Relaxed structures from a DFT study of these cases:
- tetraisopropoxohafnium adsorbed on a full inhibitor layer of butanethiol (bound by BuSH → C4H9S* + ½ H2; 6.1 per nm²) on bare Cu(111)
- the reaction [C4H9S]* + Hf(OiPr)4 → OiPr* + [C4H9S]Hf(OiPr)3* (Hf(OiPr)4 = tetraisopropoxohafnium) at a full inhibitor layer of butanethiol (bound by BuSH → C4H9S* + ½ H2; 6.1 per nm²) on bare Cu(111)
- the reaction Hf(OiPr)4 → C12H27HfO4* + H* (by C-H scission; Hf(OiPr)4 = tetraisopropoxohafnium) at a full inhibitor layer of butanethiol (bound by BuSH → C4H9S* + ½ H2; 6.1 per nm²) on bare Cu(111)
- the reaction Hf(OiPr)4 → Hf(OiPr)3* + OiPr* (Hf(OiPr)4 = tetraisopropoxohafnium) at a full inhibitor layer of butanethiol (bound by BuSH → C4H9S* + ½ H2; 6.1 per nm²) on bare Cu(111)
- tetraisopropoxohafnium adsorbed on a full inhibitor layer of butanethiol (bound by BuSH → C4H9S* + ½ H2; 6.1 per nm²), less one molecule per cell, on bare Cu(111)
- the reaction Hf(OiPr)4 → C12H27HfO4* + H* (by C-H scission; Hf(OiPr)4 = tetraisopropoxohafnium) at a full inhibitor layer of butanethiol (bound by BuSH → C4H9S* + ½ H2; 6.1 per nm²), less one molecule per cell, on bare Cu(111)
- the reaction [C4H9S]* + Hf(OiPr)4 → OiPr* + [C4H9S]Hf(OiPr)3 (Hf(OiPr)4 = tetraisopropoxohafnium) at a full inhibitor layer of butanethiol (bound by BuSH → C4H9S* + ½ H2; 6.1 per nm²), less one molecule per cell, on bare Cu(111)

They can include metastable forms and reference structures, such as a clean host or a free molecule. Learned potentials proposed many of the starting structures, and made any amorphous part.

A slab (C44Cu108H100HfO4S8), relaxed in r2SCAN+rVV10 with the first 54 atoms held:
265
Lattice="13.0813 0 0 -6.5407 11.3288 0 0 0 32.5" pbc="T T F"
Cu 2.907 0 6
Cu 7.267 0 6
Cu 11.628 0 6
Cu 0.727 1.259 6
Cu 5.087 1.259 6
Cu 9.448 1.259 6
Cu -1.454 2.518 6
Cu 2.907 2.518 6
Cu 7.267 2.518 6
Cu 0.727 3.776 6
Cu 5.087 3.776 6
Cu 9.448 3.776 6
Cu -1.454 5.035 6
Cu 2.907 5.035 6
Cu 7.267 5.035 6
Cu -3.634 6.294 6
Cu 0.727 6.294 6
Cu 5.087 6.294 6
Cu -1.454 7.553 6
Cu 2.907 7.553 6
Cu 7.267 7.553 6
Cu -3.634 8.811 6
Cu 0.727 8.811 6
Cu 5.087 8.811 6
Cu -5.814 10.07 6
Cu -1.453 10.07 6
Cu 2.907 10.07 6
Cu 1.454 0 8.056
Cu 5.814 0 8.056
Cu 10.174 0 8.056
Cu -0.727 1.259 8.056
Cu 3.634 1.259 8.056
Cu 7.994 1.259 8.056
Cu 1.454 2.518 8.056
Cu 5.814 2.518 8.056
Cu 10.174 2.518 8.056
Cu -0.727 3.776 8.056
Cu 3.634 3.776 8.056
Cu 7.994 3.776 8.056
Cu -2.907 5.035 8.056
Cu 1.454 5.035 8.056
Cu 5.814 5.035 8.056
Cu -0.727 6.294 8.056
Cu 3.634 6.294 8.056
Cu 7.994 6.294 8.056
Cu -2.907 7.553 8.056
Cu 1.454 7.553 8.056
Cu 5.814 7.553 8.056
Cu -5.087 8.811 8.056
Cu -0.727 8.811 8.056
Cu 3.634 8.811 8.056
Cu -2.907 10.07 8.056
Cu 1.454 10.07 8.056
Cu 5.814 10.07 8.056
Cu 2.172 1.243 10.147
Cu 6.52 1.243 10.137
Cu -0.02 2.516 10.09
Cu 4.355 2.515 10.129
Cu 8.711 2.509 10.089
Cu 2.176 3.75 10.113
Cu 6.52 3.751 10.105
Cu 10.893 3.774 10.082
Cu -0.035 5.015 10.072
Cu 4.345 5.018 10.106
Cu 8.718 5.028 10.083
Cu -2.159 6.285 10.136
Cu 2.177 6.297 10.086
Cu 6.527 6.296 10.096
Cu -0.035 7.524 10.073
Cu 4.363 7.517 10.099
Cu 8.73 7.513 10.121
Cu 2.185 8.802 10.083
Cu 6.555 8.802 10.118
Cu -4.354 10.051 10.115
Cu 0.002 10.072 10.085
Cu 4.368 10.079 10.097
Cu -6.53 11.311 10.1
Cu -2.191 11.316 10.076
Cu 2.189 11.314 10.107
Cu 10.899 1.279 10.167
Cu -2.201 8.76 10.157
Cu 0.712 6.26 12.043
Cu 0.695 8.782 12.035
Cu 0.703 1.312 12.138
Cu 7.235 2.567 12.146
Cu 9.38 3.75 12.121
Cu 0.735 3.829 12.096
Cu 7.276 5.022 12.079
Cu 2.846 5.06 12.132
Cu 2.932 7.509 12.14
Cu 5.11 8.778 12.086
Cu -1.465 10.05 12.074
Cu 2.927 10.064 12.14
Cu 5.077 11.268 12.15
Cu 5.066 1.241 12.172
Cu 9.437 1.255 12.151
Cu 2.873 2.596 12.201
Cu -1.461 2.724 12.202
Cu 5.082 3.779 12.2
Cu -3.576 6.23 12.171
Cu 5.109 6.29 12.18
Cu 7.291 7.452 12.158
Cu -3.639 8.761 12.207
Cu -5.816 10.119 12.165
Cu 0.702 11.232 12.171
Cu -3.622 11.259 12.151
Cu -1.432 7.565 12.317
S -2.014 4.774 13.232
S 7.916 1.237 13.899
S 12.288 1.227 13.878
S 3.521 1.276 13.941
S 7.854 8.806 13.94
S 4.767 5.076 14.055
Cu 1.333 7.471 14.056
S 3.057 8.834 14.064
S -0.767 7.667 14.555
H -1.621 9.896 14.732
H 6.788 5.989 15.042
H 0.125 9.892 14.984
H 6.794 4.215 15.061
C -2.039 4.58 15.055
H 4.961 7.774 15.111
H 9.556 0.089 15.224
H 0.886 0.193 15.249
H 5.086 2.537 15.243
H -2.015 3.505 15.244
C 6.181 5.102 15.249
H -3.445 6.189 15.196
C -0.804 9.379 15.246
H 5.011 9.545 15.224
H 5.457 0.81 15.3
H 9.784 1.843 15.297
H 0.994 1.957 15.31
C 4.371 8.665 15.339
C 9.042 1.045 15.356
C 0.304 1.111 15.362
C 4.654 1.544 15.384
H -1.089 5.002 15.383
H -3.403 8.293 15.437
H -3.78 10.028 15.419
C -4.212 9.024 15.475
H 8.996 4.643 15.722
C 9.887 5.28 15.753
H 2.213 4.726 16.101
H 0.726 5.677 16.219
H 7.476 0.322 16.621
H 11.846 0.285 16.609
C -0.522 1.118 16.631
C 8.246 1.1 16.643
H 7.149 9.555 16.627
H 3.385 0.455 16.73
C 3.909 1.418 16.702
H -1.126 2.031 16.667
H 7.713 2.057 16.702
C 1.327 4.913 16.717
C 5.619 5.109 16.661
H 7.53 7.85 16.664
C 3.696 8.602 16.694
C -5.099 8.848 16.695
C -1.033 9.343 16.747
H 3.131 2.187 16.762
H 0.736 3.992 16.773
H 4.959 4.242 16.775
H 4.977 5.988 16.792
H 3.115 7.675 16.755
H 2.963 9.413 16.757
H -1.871 8.676 16.962
H -1.352 10.34 17.071
C -2.837 5.643 17.194
H -1.94 6.276 17.184
H 0.51 7.928 17.25
H 0.99 9.608 17.419
H 7.318 4.195 17.615
H 7.367 5.94 17.587
H 9.437 6.248 17.617
C 0.162 8.911 17.583
H 5.707 0.862 17.746
H -1.75 3.844 17.734
C 6.696 5.089 17.739
H 0.954 0.127 17.837
H 5.41 7.918 17.808
H 5.207 9.652 17.784
H 3.077 11.274 17.831
C 9.124 0.921 17.878
C 0.337 1.029 17.887
C 4.846 1.516 17.906
H 9.927 1.662 17.859
H 1.04 1.868 17.901
C 4.656 8.709 17.867
H 5.262 2.527 17.967
H 2.283 6.313 18.012
C -4.373 9.049 18.025
H -3.874 10.024 18.017
H 9.604 3.796 18.127
C 10.488 4.44 18.091
C 1.712 5.378 18.107
H -3.574 8.309 18.127
H 3.445 4.08 18.25
C 2.57 4.359 18.837
O 0.551 5.656 18.874
H 1.975 3.462 19.029
H 11.829 0.244 19.144
H -2.361 4.749 19.112
C -0.186 8.855 19.063
H 3.858 0.099 19.215
C -0.489 1.027 19.167
C 8.345 1.043 19.18
C 4.182 1.143 19.225
C 6.136 5.134 19.155
H -0.964 8.109 19.243
C 3.947 8.652 19.212
C 7.778 8.958 19.228
H 6.981 9.7 19.171
H 7.571 0.274 19.252
H -1 1.984 19.31
H 7.849 2.017 19.25
H 5.488 6.005 19.293
H 7.307 7.973 19.29
H 3.199 9.447 19.295
H 3.301 1.759 19.419
H 5.539 4.247 19.38
H 3.423 7.702 19.35
H -0.568 9.819 19.418
H 0.681 8.593 19.675
H 2.924 4.751 19.797
H 6.937 5.192 19.895
H 0.138 0.851 20.043
H 9.001 0.94 20.047
H 4.652 8.768 20.039
H 4.87 1.268 20.065
H 9.208 6.567 20.141
H -4.761 9.122 20.16
Hf 0.297 5.682 20.809
H -2.608 8.681 20.925
H 1.523 2.173 21.112
H 9.21 5.135 21.182
C 9.214 6.226 21.179
O -1.484 6.278 21.227
O 0.567 3.919 21.523
H 4.265 6.675 21.614
O 1.645 6.82 21.552
H 8.302 6.582 21.666
H 2.654 8.578 21.675
C -2.631 6.753 21.887
C -2.595 8.272 21.938
C 1.219 2.764 21.989
H 3.144 3.733 22.135
H -0.643 1.709 22.248
C 2.479 7.682 22.287
H -1.683 8.613 22.43
H -3.454 8.666 22.486
C 3.81 6.998 22.551
C 0.253 1.941 22.824
C 2.469 3.147 22.763
H -2.622 6.365 22.917
H 0.715 1.005 23.143
H 3.001 2.256 23.104
H 4.501 7.677 23.055
H 3.661 6.12 23.184
H 0.829 8.577 23.349
H 2.2 3.748 23.635
C 1.782 8.095 23.573
H -0.044 2.504 23.712
H 2.398 8.793 24.144
H 1.589 7.215 24.192

A slab (C32Cu108H72S8), relaxed in r2SCAN+rVV10 with the first 54 atoms held:
220
Lattice="13.0813 0 0 -6.5407 11.3288 0 0 0 27.5" pbc="T T F"
Cu 2.907 0 6
Cu 7.267 0 6
Cu 11.628 0 6
Cu 0.727 1.259 6
Cu 5.087 1.259 6
Cu 9.448 1.259 6
Cu -1.454 2.518 6
Cu 2.907 2.518 6
Cu 7.267 2.518 6
Cu 0.727 3.776 6
Cu 5.087 3.776 6
Cu 9.448 3.776 6
Cu -1.454 5.035 6
Cu 2.907 5.035 6
Cu 7.267 5.035 6
Cu -3.634 6.294 6
Cu 0.727 6.294 6
Cu 5.087 6.294 6
Cu -1.454 7.553 6
Cu 2.907 7.553 6
Cu 7.267 7.553 6
Cu -3.634 8.811 6
Cu 0.727 8.811 6
Cu 5.087 8.811 6
Cu -5.814 10.07 6
Cu -1.453 10.07 6
Cu 2.907 10.07 6
Cu 1.454 0 8.055
Cu 5.814 0 8.055
Cu 10.174 0 8.055
Cu -0.727 1.259 8.055
Cu 3.634 1.259 8.055
Cu 7.994 1.259 8.055
Cu 1.454 2.518 8.055
Cu 5.814 2.518 8.055
Cu 10.174 2.518 8.055
Cu -0.727 3.776 8.055
Cu 3.634 3.776 8.055
Cu 7.994 3.776 8.055
Cu -2.907 5.035 8.055
Cu 1.454 5.035 8.055
Cu 5.814 5.035 8.055
Cu -0.727 6.294 8.055
Cu 3.634 6.294 8.055
Cu 7.994 6.294 8.055
Cu -2.907 7.553 8.055
Cu 1.454 7.553 8.055
Cu 5.814 7.553 8.055
Cu -5.087 8.811 8.055
Cu -0.727 8.811 8.055
Cu 3.634 8.811 8.055
Cu -2.907 10.07 8.055
Cu 1.454 10.07 8.055
Cu 5.814 10.07 8.055
Cu 2.167 1.242 10.126
Cu 6.532 1.243 10.13
Cu 10.878 1.233 10.127
Cu -0.006 2.496 10.073
Cu 4.356 2.507 10.105
Cu 8.719 2.518 10.104
Cu 6.526 3.746 10.1
Cu 2.184 3.761 10.083
Cu 10.886 3.751 10.075
Cu -0.034 5.022 10.082
Cu 4.355 5.036 10.096
Cu 8.717 5.025 10.112
Cu -2.196 6.296 10.103
Cu 2.193 6.299 10.115
Cu 6.528 6.307 10.116
Cu -0.006 7.535 10.07
Cu 4.362 7.532 10.131
Cu 8.725 7.525 10.124
Cu -2.191 8.802 10.134
Cu 2.166 8.793 10.125
Cu 6.537 8.801 10.122
Cu -4.352 10.064 10.112
Cu 0.001 10.062 10.104
Cu 4.369 10.064 10.112
Cu -2.177 11.31 10.107
Cu 2.177 11.313 10.083
Cu 6.536 11.317 10.102
Cu -1.465 2.537 12.087
Cu 2.849 2.577 12.12
Cu 0.706 3.785 12.087
Cu 5.077 3.758 12.143
Cu -1.451 4.995 12.114
Cu 2.863 5.02 12.135
Cu 7.274 5.025 12.079
Cu 0.731 6.235 12.093
Cu -1.424 7.452 12.141
Cu 0.707 8.749 12.148
Cu -5.82 10.108 12.106
Cu 2.882 10.083 12.096
Cu 0.739 11.243 12.142
Cu 9.431 1.244 12.155
Cu 0.735 1.277 12.163
Cu 5.131 1.262 12.152
Cu 7.276 2.583 12.157
Cu 9.468 3.732 12.178
Cu -3.614 6.281 12.218
Cu 5.116 6.282 12.205
Cu 2.872 7.486 12.22
Cu 7.277 7.488 12.187
Cu -3.596 8.793 12.169
Cu 5.127 8.79 12.154
Cu -1.438 10.099 12.157
Cu -3.634 11.3 12.165
Cu 5.069 11.29 12.196
S -0.657 1.157 13.948
S 3.693 1.191 13.893
S 7.851 1.189 13.909
S -0.914 8.743 13.932
S 8.047 8.702 13.929
S 3.709 8.789 13.904
S 4.745 4.964 14.016
S 9.954 4.937 14.051
H -0.947 5.808 14.632
H 7.03 4.653 14.834
H -1.024 4.049 14.872
C -1.549 4.993 15.041
H 0.951 7.757 15.118
H 9.611 0.108 15.161
H 1.247 0.34 15.187
H 5.972 3.295 15.22
C 6.039 4.386 15.215
H 1.002 9.525 15.174
H 5.384 0.198 15.28
C 9.007 1.001 15.343
H 9.661 1.876 15.33
H -3.246 7.888 15.311
H 5.473 7.916 15.278
C 0.35 8.655 15.286
C 0.171 0.321 15.377
C 4.311 0.352 15.418
H 8.393 6.868 15.446
C -4.331 7.9 15.444
H 6.382 10.61 15.367
H 3.944 7.062 15.536
C 4.402 8.05 15.452
H -2.717 10.704 15.455
C -1.829 5.218 16.518
H 7.528 0.04 16.568
C 8.194 0.91 16.622
C 4.009 1.195 16.643
H 0.153 2.075 16.608
H 4.515 2.163 16.558
C 5.78 4.976 16.591
H 6.006 6.047 16.576
H -2.432 6.123 16.638
H -1.065 7.782 16.63
C -0.368 8.625 16.623
H 4.657 9.855 16.597
C -0.206 1.04 16.656
H 11.783 1.095 16.721
H 2.937 1.42 16.679
H 7.543 1.787 16.691
H 9.612 3.856 16.724
C -4.746 8.644 16.697
H 7.243 8.722 16.733
C 4.111 8.907 16.667
H 3.048 9.166 16.679
H -0.98 9.528 16.726
H -4.37 9.672 16.661
H 4.711 4.891 16.824
H -0.865 5.416 17.009
H 11.176 3.162 17.091
C 10.566 4.06 17.222
H 7.654 4.352 17.455
H 6.33 3.238 17.726
C 6.587 4.302 17.696
H 1.216 7.635 17.7
C 0.568 8.512 17.821
H 1.232 9.382 17.844
H 3.144 11.252 17.821
H 1.42 0.292 17.859
H 5.516 0.296 17.887
C 0.33 0.369 17.915
C 4.44 0.499 17.932
C 9.059 0.818 17.875
H 9.746 1.667 17.894
H -3.147 7.891 17.924
H 5.538 7.924 17.945
H 8.482 6.913 17.956
H 3.935 7.234 18.005
C -4.241 7.949 17.959
C 4.475 8.187 17.965
H 6.502 10.667 17.96
H -2.592 10.848 17.992
C 10.345 4.328 18.704
H 9.724 5.215 18.856
H 4.613 2.289 19.143
C 6.335 4.924 19.063
H 6.629 5.977 19.079
H -0.842 7.532 19.147
C -0.198 8.416 19.135
C 8.239 0.801 19.158
C -0.073 1.118 19.178
C 4.124 1.312 19.18
H 7.622 1.7 19.242
H 0.314 2.14 19.164
H 9.85 3.492 19.203
H -1.785 4.502 19.215
C -4.671 8.642 19.245
C 4.173 9 19.217
H 4.713 9.951 19.214
H 1.026 11.268 19.191
H 11.92 1.184 19.263
H 3.049 1.486 19.275
H 5.274 4.877 19.324
H 7.321 8.694 19.323
H 3.107 9.229 19.291
H -0.839 9.292 19.276
H -4.292 9.666 19.287
H 6.897 4.41 19.847
H 8.881 0.751 20.041
H 0.476 8.351 19.992
H 0.305 0.627 20.078
H 4.463 0.804 20.085
H -4.298 8.112 20.124
H 4.461 8.457 20.12

A slab (C44Cu108H100HfO4S8), relaxed in r2SCAN+rVV10 with the first 54 atoms held:
265
Lattice="13.0813 0 0 -6.5407 11.3288 0 0 0 32.5" pbc="T T F"
Cu 2.907 0 6
Cu 7.267 0 6
Cu 11.628 0 6
Cu 0.727 1.259 6
Cu 5.087 1.259 6
Cu 9.448 1.259 6
Cu -1.454 2.518 6
Cu 2.907 2.518 6
Cu 7.267 2.518 6
Cu 0.727 3.776 6
Cu 5.087 3.776 6
Cu 9.448 3.776 6
Cu -1.454 5.035 6
Cu 2.907 5.035 6
Cu 7.267 5.035 6
Cu -3.634 6.294 6
Cu 0.727 6.294 6
Cu 5.087 6.294 6
Cu -1.454 7.553 6
Cu 2.907 7.553 6
Cu 7.267 7.553 6
Cu -3.634 8.811 6
Cu 0.727 8.811 6
Cu 5.087 8.811 6
Cu -5.814 10.07 6
Cu -1.453 10.07 6
Cu 2.907 10.07 6
Cu 1.454 0 8.056
Cu 5.814 0 8.056
Cu 10.174 0 8.056
Cu -0.727 1.259 8.056
Cu 3.634 1.259 8.056
Cu 7.994 1.259 8.056
Cu 1.454 2.518 8.056
Cu 5.814 2.518 8.056
Cu 10.174 2.518 8.056
Cu -0.727 3.776 8.056
Cu 3.634 3.776 8.056
Cu 7.994 3.776 8.056
Cu -2.907 5.035 8.056
Cu 1.454 5.035 8.056
Cu 5.814 5.035 8.056
Cu -0.727 6.294 8.056
Cu 3.634 6.294 8.056
Cu 7.994 6.294 8.056
Cu -2.907 7.553 8.056
Cu 1.454 7.553 8.056
Cu 5.814 7.553 8.056
Cu -5.087 8.811 8.056
Cu -0.727 8.811 8.056
Cu 3.634 8.811 8.056
Cu -2.907 10.07 8.056
Cu 1.454 10.07 8.056
Cu 5.814 10.07 8.056
Cu 6.529 1.24 10.117
Cu 10.886 1.243 10.13
Cu 2.175 1.267 10.141
Cu 0.013 2.514 10.098
Cu 4.336 2.53 10.114
Cu 8.713 2.517 10.097
Cu 2.184 3.734 10.084
Cu 6.505 3.741 10.115
Cu 10.89 3.748 10.083
Cu -0.023 5.006 10.104
Cu 4.341 5.019 10.106
Cu 8.717 5.026 10.103
Cu -2.186 6.294 10.093
Cu 2.185 6.29 10.085
Cu 6.527 6.304 10.096
Cu -0.003 7.526 10.084
Cu 4.364 7.523 10.109
Cu 8.723 7.541 10.103
Cu -2.192 8.799 10.136
Cu 2.172 8.798 10.131
Cu 6.535 8.814 10.141
Cu -4.35 10.092 10.118
Cu -0.002 10.055 10.092
Cu 4.369 10.067 10.102
Cu -6.53 11.323 10.109
Cu -2.188 11.323 10.1
Cu 2.183 11.305 10.091
Cu 0.756 1.286 12.148
Cu 5.11 1.293 12.105
Cu 9.451 1.259 12.144
Cu -1.426 2.56 12.117
Cu -1.452 5.018 12.126
Cu 2.86 4.99 12.084
Cu 7.273 5.012 12.066
Cu 0.724 6.242 12.103
Cu 0.73 8.754 12.146
Cu -1.458 10.129 12.13
Cu 2.912 10.103 12.138
Cu 0.738 11.245 12.122
Cu 2.92 0.043 12.191
Cu 7.265 2.574 12.151
Cu 5.041 3.749 12.215
Cu 9.465 3.729 12.154
Cu 0.767 3.772 12.154
Cu -3.624 6.318 12.159
Cu 5.1 6.258 12.176
Cu -1.439 7.475 12.151
Cu 2.89 7.452 12.16
Cu 7.262 7.466 12.155
Cu -3.623 8.828 12.157
Cu 5.091 8.772 12.154
Cu -5.789 10.128 12.152
Cu 5.091 11.263 12.164
H 1.802 4.5 13.324
S 3.612 1.547 13.781
S 7.888 1.228 13.882
S 12.36 1.19 13.895
S 7.929 8.738 13.899
S -0.809 8.791 13.89
S 3.528 8.801 13.892
S 10.064 5.005 13.955
S 4.993 5.047 14.103
Cu 2.965 3.765 14.325
H 6.988 3.837 14.796
H 7.237 5.592 14.765
H -0.967 4.101 14.904
H 5.091 0.065 14.978
H -0.99 5.878 14.961
C 6.552 4.798 15.08
C -1.58 4.974 15.138
H 9.777 0.509 15.191
C 4.593 1.002 15.241
H -3.508 7.576 15.211
H 5.415 9.552 15.192
H -5.898 11.067 15.239
C 9.018 1.278 15.345
H 1.192 1.417 15.314
H 5.367 1.769 15.342
H 9.51 2.256 15.317
H 0.863 7.724 15.27
H 5.144 7.807 15.349
H 0.987 9.488 15.325
C 0.315 0.773 15.37
C -4.056 8.509 15.373
C 0.288 8.649 15.377
C 4.656 8.786 15.36
H -3.339 9.332 15.356
H 1.231 4.868 15.833
C 1.919 4.034 16.015
H 1.303 3.143 16.164
H 3.624 6.076 16.384
C 3.787 0.891 16.522
C -2.163 4.92 16.534
H -3.352 11.301 16.519
H 7.755 0.076 16.597
C -0.49 0.988 16.638
C 8.222 1.068 16.619
H 3.079 1.721 16.583
H -0.973 1.972 16.597
H 10.27 4.039 16.605
C 6.265 4.866 16.564
H 7.514 7.639 16.63
H -1.238 7.816 16.638
C -4.877 8.49 16.648
C -0.552 8.671 16.639
C 3.867 9.016 16.635
H -1.184 9.567 16.633
H 3.408 10.011 16.608
H 11.779 0.254 16.676
H 7.394 1.785 16.654
H -2.824 5.783 16.669
H 3.042 8.303 16.684
H 7.578 9.388 16.692
H 5.533 4.093 16.823
H 5.793 5.823 16.804
H 8.038 3.785 17.133
H 8.2 5.519 17.239
H 3.624 3.675 17.285
C 2.732 4.314 17.259
C 3.143 5.771 17.315
C 7.506 4.694 17.427
H 2.235 6.365 17.44
H -0.476 4.028 17.549
H -0.51 5.764 17.647
H 5.457 0.143 17.676
C 4.699 0.931 17.746
H 5.256 1.877 17.728
C -1.154 4.877 17.671
H 9.891 0.487 17.85
C 0.356 0.908 17.906
C 9.072 1.211 17.877
H 1.113 1.696 17.88
H 9.553 2.196 17.877
H -3.384 7.523 17.865
H 0.91 7.747 17.918
H 5.253 7.914 17.856
C -3.999 8.43 17.895
C 0.297 8.653 17.905
C 4.734 8.879 17.884
H -3.294 9.268 17.874
H 1.001 9.492 17.883
H 5.52 9.642 17.87
H -5.642 11.284 17.933
H 3.815 5.974 18.154
O 2.018 4.014 18.487
C 7.145 4.643 18.903
H 10.558 3.912 19.048
C -1.868 4.788 19.012
C 3.944 0.821 19.061
H -1.049 2.004 19.132
H 6.444 3.829 19.108
H -3.13 11.197 19.141
H 7.802 0.041 19.194
C 8.264 1.031 19.155
C -0.484 1.069 19.167
H 3.199 1.614 19.154
H 7.462 1.769 19.218
H 6.65 5.567 19.21
H -2.497 5.667 19.188
H 7.591 7.62 19.246
H -1.219 7.853 19.229
H 3.202 8.175 19.249
C -4.799 8.464 19.19
C -0.539 8.707 19.176
C 3.931 8.987 19.173
H -1.143 9.617 19.219
H 3.379 9.929 19.22
H 11.879 0.252 19.281
H -5.391 9.38 19.265
H 8.024 4.506 19.536
H -1.155 4.714 19.831
H 4.624 0.894 19.913
H 8.893 1.142 20.041
H 0.146 1.103 20.057
H -4.143 8.418 20.062
H 0.096 8.679 20.064
H 4.579 8.939 20.051
Hf 2.136 4.359 20.393
H 5.302 6.49 20.642
O 3.862 5.072 20.845
O 0.815 5.636 20.999
O 1.83 2.698 21.33
H -0.996 6.52 21.257
H 1.699 0.066 21.392
C 4.804 5.929 21.447
H 6.293 4.367 21.528
H 3.335 7.466 21.819
H 3.32 0.525 21.926
C -0.191 6.095 21.872
H -1.122 4.146 22.026
C 2.267 0.509 22.212
C 5.842 5.105 22.191
H 0.805 7.989 22.178
C 4.104 6.916 22.363
C 1.783 1.921 22.503
H 6.632 5.746 22.588
C -0.751 4.936 22.682
H 0.733 1.874 22.828
C 0.36 7.189 22.772
H 4.815 7.632 22.782
H 5.369 4.58 23.024
H -4.386 11.204 23.094
H 3.625 6.381 23.188
H 3.656 2.632 23.285
H 0.032 4.512 23.317
H -1.571 5.268 23.323
H 1.131 6.783 23.43
H -0.433 7.616 23.389
C 2.611 2.577 23.598
H 2.258 3.593 23.793
H 2.555 2.01 24.53
